Relaxed structures: amorphous Mg50Si43Ti7 oxide

A learned potential made each cell by melting and quenching, and set its density. DFT then relaxed only the atoms.

A cell of the glass (Mg16O48Si14Ti2), relaxed in r2SCAN:
80
Lattice="10.0175 0 0 0 10.0175 0 0 0 10.0175" pbc="T T T"
O 9.364 6.562 0.295
Mg 8.709 3.266 0.402
O 6.826 7.238 0.484
Mg 4.581 7.351 0.518
Mg 1.079 7.519 0.612
Si 7.043 8.905 0.598
O 5.467 9.191 1.032
O 7.538 4.729 1.079
Si 8.03 6.314 1.141
O 4.565 2.662 1.324
O 1.757 3.965 1.275
Ti 5.575 4.123 1.374
Mg 4.286 0.724 1.51
O 9.9 2.113 1.53
O 4.604 5.579 1.672
O 2.889 7.765 1.815
O 7.865 9.243 1.994
Mg 9.516 0.353 2.186
Si 0.777 3.219 2.378
O 0.604 8.719 2.363
O 8.136 6.627 2.722
O 2.815 0.352 2.751
Si 2.175 8.894 2.791
O 9.729 4.28 2.917
O 6.43 3.524 3.116
Mg 6.205 9.081 3.139
O 5.664 0.905 3.197
Mg 3.563 6.377 3.185
Mg 7.962 4.79 3.423
Mg 8.982 8.19 3.633
O 1.646 2.865 3.673
O 5.059 7.53 3.837
Si 6.137 2.188 4.023
O 9.316 0.358 4.117
Mg 2.911 1.609 4.303
O 1.918 5.979 4.325
O 2.377 8.516 4.37
Mg 0.526 4.503 4.797
O 4.769 2.509 4.923
O 7.19 8.436 4.924
O 7.416 1.979 5.001
O 8.608 4.976 5.225
Si 1.608 7.321 5.18
Si 5.828 7.571 5.257
O 0.05 7.694 5.298
Si 8.836 1.21 5.386
O 6.307 6.12 5.77
O 9.916 2.372 5.916
O 2.767 2.296 6.326
Si 4.24 3.079 6.382
Si 7.668 5.488 6.403
O 4.89 8.325 6.366
Mg 8.576 8.35 6.445
O 4.107 4.622 6.538
O 2.426 7.242 6.626
O 8.637 0.251 6.676
O 1.048 4.649 6.829
Ti 1.163 2.876 7.195
O 7.232 4.229 7.324
O 8.408 6.593 7.342
Si 3.613 8.189 7.372
O 5.225 2.42 7.577
O 2.904 9.619 7.611
Mg 2.901 5.551 7.716
Si 6.486 3.253 8.337
O 0.886 1.318 8.352
Mg 8.843 0.793 8.509
Mg 9.806 5.844 8.466
O 3.978 7.285 8.648
O 2.564 3.626 8.746
Si 2.012 0.19 8.895
O 7.612 2.339 9.058
O 0.035 3.94 9.188
Mg 4.016 2.569 9.427
O 5.575 4.01 9.45
O 1.679 5.927 9.393
O 7.76 9.511 9.366
O 1.106 9.065 9.525
O 3.142 0.882 9.832
Si 1.514 4.348 9.758

A cell of the glass (Mg16O48Si14Ti2), relaxed in r2SCAN:
80
Lattice="10.0175 0 0 0 10.0175 0 0 0 10.0175" pbc="T T T"
Ti 10.006 9.727 0.276
O 2.853 7.329 0.392
O 4.615 4.68 0.993
O 0.74 1.236 1.198
Si 0.231 2.799 1.215
O 0.27 6.125 1.245
O 3.306 9.925 1.175
O 6.379 1.532 1.316
O 7.709 7.116 1.46
Si 3.363 8.343 1.534
O 8.652 2.951 1.63
Mg 5.202 0.088 1.853
O 4.934 8.095 1.877
Si 9.214 7.031 2.041
O 9.807 8.644 2.152
Si 7.564 1.974 2.341
O 1.077 3.415 2.47
Si 4.528 4.517 2.591
O 8.29 0.565 2.684
Mg 6.296 7.069 2.81
O 2.419 7.968 2.836
Mg 1.069 5.262 2.872
O 4.105 3.025 2.98
Mg 2.156 1.874 3.12
O 3.315 5.572 3.108
O 5.866 5.196 3.249
Si 9.477 9.778 3.427
O 9.223 6.254 3.511
O 7.01 2.659 3.699
O 5.046 0.07 3.839
O 0.727 0.608 3.9
Si 2.937 6.925 3.965
Mg 7.435 4.524 4.202
Mg 5.141 1.998 4.278
O 6.452 7.923 4.607
O 8.908 8.886 4.604
O 1.668 6.291 4.776
O 2.849 1.746 4.943
O 3.945 7.717 4.905
Si 5.159 8.844 4.874
Mg 0.068 7.437 4.988
Mg 1.38 0.665 5.866
O 4.975 2.702 6.074
O 7.639 4.697 6.165
Mg 7.674 8.382 6.174
Si 3.393 2.42 6.326
O 1.217 8.704 6.25
O 5.273 9.476 6.375
Mg 1.762 5.436 6.597
O 9.1 6.94 6.618
O 2.613 3.778 6.719
Mg 6.427 3.401 7.125
O 0.148 1.708 7.183
Si 8.723 5.413 7.16
O 0.133 4.662 7.306
O 8.879 9.522 7.264
O 2.836 1.328 7.407
O 7.452 1.824 7.611
Si 8.842 1.048 7.795
Ti 0.419 8.419 7.791
Si 5.254 8.95 7.939
O 6.596 8.073 8.048
Mg 1.377 2.949 8.139
O 3.932 7.993 8.112
O 1.592 6.724 8.212
O 8.233 5.581 8.697
O 3.74 5.391 8.758
O 5.607 3.436 8.896
Si 3.09 6.862 8.892
O 5.141 0.16 8.994
O 1.292 9.623 8.991
Mg 3.182 0.834 9.304
Mg 6.445 1.665 9.352
Mg 0.091 5.404 9.444
O 8.799 0.817 9.468
Mg 7.607 7.244 9.472
O 9.38 8.136 9.518
O 3.127 2.857 9.607
Si 4.25 4.006 9.564
O 0.44 3.533 9.823

A cell of the glass (Mg16O48Si14Ti2), relaxed in r2SCAN:
80
Lattice="10.0175 0 0 0 10.0175 0 0 0 10.0175" pbc="T T T"
Mg 5.783 5.039 0.055
O 5.511 2.894 0.454
O 9.549 7.369 0.692
Si 8.789 8.812 0.693
O 0.639 5.181 0.759
O 0.023 9.873 0.817
O 2.893 7.778 0.944
O 8.128 5.309 1.658
Si 9.61 5.986 1.678
O 7.751 8.701 1.934
Si 5.788 2.307 1.959
O 5.038 8.652 1.959
O 5.484 5.189 2.087
O 6.478 0.841 2.153
Si 3.468 8.205 2.422
Mg 0.718 0.278 2.64
O 1.396 2.057 2.598
Si 6.404 9.308 2.642
O 6.999 3.207 2.728
Si 6.962 4.876 2.695
O 4.405 2.306 2.782
O 2.577 9.471 2.927
Mg 3.922 4.183 3.127
O 0.001 6.43 3.178
O 2.056 4.555 3.329
O 3.621 7.015 3.533
Si 1.211 3.213 3.737
Mg 3.063 1.218 3.761
O 9.647 3.546 4.114
O 7.197 5.603 4.107
O 9.585 0.551 4.249
Mg 1.801 6.363 4.154
O 6.39 9.074 4.238
Mg 8.189 2.208 4.323
Mg 5.259 6.181 4.634
Mg 9.163 5.385 4.754
O 2.096 2.528 4.935
O 4.776 4.271 4.905
O 6.355 2.092 5.223
O 3.627 0.267 5.622
Mg 5.614 0.321 5.62
O 1.767 8.011 5.649
Si 9.709 0.261 5.833
O 0.945 5.536 5.763
Si 5.523 3.291 5.971
Mg 7.312 7.971 6.109
O 9.12 8.836 6.223
O 8.84 1.572 6.41
O 5.589 6.954 6.397
O 8.424 6.207 6.61
Ti 2.555 9.183 6.624
O 1.101 0.514 6.71
Mg 2.6 2.17 6.732
O 6.619 4.22 6.748
O 3.352 5.76 6.87
Mg 0.174 7.341 6.957
O 4.569 2.571 7.115
Si 1.838 5.187 7.071
O 6.592 9.518 7.095
Si 4.438 6.789 7.523
Si 7.717 5.071 7.573
O 1.829 3.699 7.686
O 3.74 8.267 7.782
Si 8.701 2.209 7.902
O 8.861 3.838 7.859
O 1.053 6.025 8.245
O 7.349 1.589 8.545
O 1.107 8.68 8.492
Si 6.839 0.007 8.586
O 2.707 0.99 8.871
O 9.961 1.881 8.872
Mg 4.635 1.814 9.009
O 7.294 5.531 9.004
Ti 1.072 0.358 9.068
Mg 0.5 4.111 9.138
O 4.764 6.437 9.074
O 8 9.124 9.326
O 5.453 0.018 9.403
Mg 4.421 8.36 9.777
Mg 1.403 7.052 9.869

A cell of the glass (Mg16O48Si13Ti3), relaxed in r2SCAN:
80
Lattice="9.9918 0 0 0 9.9918 0 0 0 9.9918" pbc="T T T"
O 7.449 4.24 0.045
O 1.216 6.783 0.072
Mg 0.068 8.34 0.145
Mg 5.799 0.653 0.165
O 5.436 6.433 0.421
Si 2.301 0.868 0.5
O 3.89 0.569 0.551
Si 4.567 7.78 0.738
Mg 5.742 4.549 0.953
O 8.242 7.495 1.027
O 5.893 8.759 0.996
O 0.286 4.523 1.074
O 3.989 3.488 1.218
Si 1.152 5.864 1.419
Mg 8.474 4.236 1.775
O 6.12 1.642 1.877
O 1.907 1.211 2.003
O 2.571 5.435 2.035
O 3.617 7.95 2.038
O 8.697 2.36 2.339
Mg 4.203 1.05 2.523
O 0.364 6.753 2.546
O 6.773 5.108 2.565
Mg 7.102 8.34 2.558
Si 7.357 1.638 2.962
Ti 3.116 3.896 2.983
Mg 0.485 1.931 3.077
O 7.614 0.072 3.309
Si 4.006 8.116 3.642
O 1.542 3.538 3.704
O 5.495 7.305 3.669
Si 5.924 5.696 3.804
O 3.872 2.353 3.908
O 4.516 4.858 3.878
O 8.199 7.498 3.877
Si 9.54 6.651 3.95
O 4.222 9.662 3.987
O 7.02 2.551 4.292
O 9.349 5.132 4.424
O 0.076 0.65 4.528
O 2.921 7.469 4.621
Mg 8.71 9.228 4.744
Mg 5.302 3.254 4.822
O 0.382 7.522 5.078
O 6.609 5.352 5.234
Mg 8.082 3.874 5.354
Mg 0.918 4.324 5.377
Mg 3.708 0.96 5.6
Si 1.827 7.177 5.802
O 9.732 2.896 5.867
Si 0.279 1.387 5.953
O 1.913 5.656 6.315
O 7.473 8.746 6.257
O 1.83 1.26 6.407
O 5.04 2.281 6.447
Mg 6.587 6.912 6.482
O 4.735 7.21 6.963
O 9.335 0.584 7.054
O 1.854 8.018 7.179
O 3.924 9.825 7.328
O 7.016 3.731 7.431
Ti 7.78 9.774 7.665
Si 5.888 2.567 7.757
Mg 1.976 9.845 7.771
Si 4.592 8.487 7.888
O 9.419 4.485 8.17
O 7.379 6.215 8.278
O 6.686 1.305 8.414
Mg 2.408 6.496 8.409
Si 7.894 4.652 8.541
O 6.091 8.821 8.514
O 4.894 3.105 8.952
O 2.689 4.66 9.049
O 8.534 8.761 8.954
Mg 0.82 3.908 9.282
O 3.759 8.006 9.302
O 2.224 2.295 9.559
Si 3.459 3.409 9.666
Ti 7.136 7.529 9.677
O 1.352 9.831 9.682

A cell of the glass (Mg16O48Si14Ti2), relaxed in r2SCAN:
80
Lattice="10.0175 0 0 0 10.0175 0 0 0 10.0175" pbc="T T T"
O 9.979 7.472 0.247
O 1.004 1.416 0.366
Mg 5.191 3.711 0.386
Mg 4.901 9.712 0.476
O 7.839 4.392 0.6
O 1.193 4.57 0.659
O 5.05 7.78 0.717
Si 8.694 8.277 0.803
Si 4.181 6.435 0.859
O 3.367 0.47 1.18
Si 2.082 1.231 1.578
O 6.026 2.426 1.58
O 5.086 5.261 1.606
Mg 1.082 6.487 1.627
O 7.69 7.31 1.615
Mg 8.008 2.896 1.832
O 2.999 6.697 1.931
O 9.139 9.448 1.864
Si 1.063 3.812 2.08
Mg 7.021 5.531 2.098
O 2.324 2.743 2.192
O 5.905 9.946 2.254
Mg 6.103 8.104 2.401
O 9.871 2.73 2.556
O 1.311 0.386 2.84
Si 5.846 1.411 2.843
O 0.866 5.055 3.082
Si 0.149 9.231 3.089
O 0.536 7.706 3.284
O 7.673 4.26 3.417
Mg 3.917 5.961 3.51
O 7.338 1.737 3.611
O 5.805 6.64 3.693
O 4.687 1.687 3.941
Ti 0.219 1.739 4.235
Mg 9.935 6.093 4.412
Si 7.618 3.108 4.526
O 9.526 9.925 4.453
O 3.326 4.448 4.61
O 8.188 6.799 4.966
O 1.655 1.899 5.096
Si 6.565 6.858 5.138
Mg 3.326 0.88 5.159
Mg 4.654 3.217 5.238
O 9.066 2.847 5.282
O 2.965 6.772 5.415
O 6.353 8.418 5.541
Mg 8.293 8.812 5.615
O 6.524 3.218 5.67
Si 2.492 5.208 5.78
O 0.893 5.105 5.937
O 3.503 9.266 6.077
O 5.863 5.849 6.226
O 4.396 1.908 6.725
Si 2.998 7.877 6.698
Mg 5.413 9.27 7.043
Mg 9.641 3.867 7.076
O 7.301 0.262 7.235
O 3.307 4.802 7.168
Mg 6.61 2.084 7.271
O 9.006 8.394 7.357
O 4.406 7.549 7.609
O 1.736 7.574 7.573
Ti 4.832 5.766 7.781
O 2.368 0.888 8.186
O 0.967 3.059 8.236
O 7.927 3.091 8.234
O 8.904 5.422 8.245
Si 8.493 9.673 8.174
O 9.695 0.731 8.28
Si 3.859 1.54 8.252
Mg 0.032 7.051 8.29
O 4.974 0.43 8.676
Si 0.984 1.537 8.759
O 6.158 4.926 8.811
Si 7.791 4.515 8.992
Mg 2.357 4.224 9.089
O 3.882 2.858 9.202
O 3.702 5.721 9.496
O 7.945 9.153 9.634

A cell of the glass (Mg16O48Si14Ti2), relaxed in r2SCAN:
80
Lattice="10.0175 0 0 0 10.0175 0 0 0 10.0175" pbc="T T T"
O 2.165 8.376 0.242
O 6.029 1.009 0.299
Mg 5.741 7.015 0.407
Si 3.162 4.989 0.548
O 7.325 8.642 0.457
Si 9.393 2.238 0.605
O 8.807 3.727 0.738
O 0.107 6.705 0.814
Mg 6.996 4.363 1.173
Mg 2.594 2.366 1.323
O 4.206 6.035 1.256
O 2.108 4.331 1.623
Mg 0.252 4.935 1.602
O 4.449 9.356 1.562
Mg 8.745 7.828 1.653
Si 5.329 0.659 1.774
O 7.248 6.164 1.927
Mg 2.534 8.981 2.094
O 9.391 1.743 2.199
O 4.419 1.956 2.303
O 0.084 9.045 2.527
O 1.863 0.89 2.582
O 6.519 0.488 2.868
Si 0.332 0.579 2.904
O 6.517 3.298 2.854
Mg 3.97 6.115 3.175
Si 5.044 2.996 3.495
O 0.072 5.249 3.47
Si 7.034 6.538 3.493
Mg 7.795 1.904 3.601
O 2.871 7.725 3.645
O 7.962 7.874 3.673
O 4.091 4.258 3.804
O 5.56 7.126 3.755
Mg 6.209 8.982 4.009
O 9.649 0.681 4.393
Mg 9.517 8.643 4.547
O 7.349 5.382 4.574
Si 0.837 4.902 4.798
O 4.953 2.252 4.953
O 1.33 3.386 5.076
O 2.118 5.826 5.243
Si 2.44 7.458 5.174
O 8.272 2.987 5.326
O 1.143 8.308 5.55
Mg 3.277 3.39 5.588
O 6.738 9.987 5.628
Mg 0.008 2.072 5.704
Si 8.149 4.547 5.668
O 9.657 5.212 5.97
O 3.666 7.633 6.258
Mg 5.75 1.461 6.544
O 8.721 8.373 6.506
O 6.283 7.7 6.83
Si 7.249 9.001 6.797
O 7.584 5.011 7.156
O 0.255 1.134 7.347
O 4.96 5.534 7.286
Si 4.812 7.163 7.305
Mg 0.523 9.103 7.26
O 2.834 2.568 7.42
Mg 9.109 6.557 7.361
O 5.893 3.092 7.777
O 4.733 0.437 7.937
O 2.226 9.736 7.935
Si 6.165 4.663 8.01
O 7.283 9.878 8.146
Ti 1.724 1.535 8.356
O 0.444 7.451 8.371
O 4.619 7.754 8.808
Mg 4.45 2.282 8.865
Ti 3.635 9.522 9.036
O 6.439 5.253 9.479
O 2.222 5.82 9.489
Si 7.288 0.069 9.753
O 3.11 1.103 9.842
Si 1.256 7.131 9.751
O 8.565 1.045 9.927
O 0.857 2.268 9.994
O 3.938 3.709 10.007
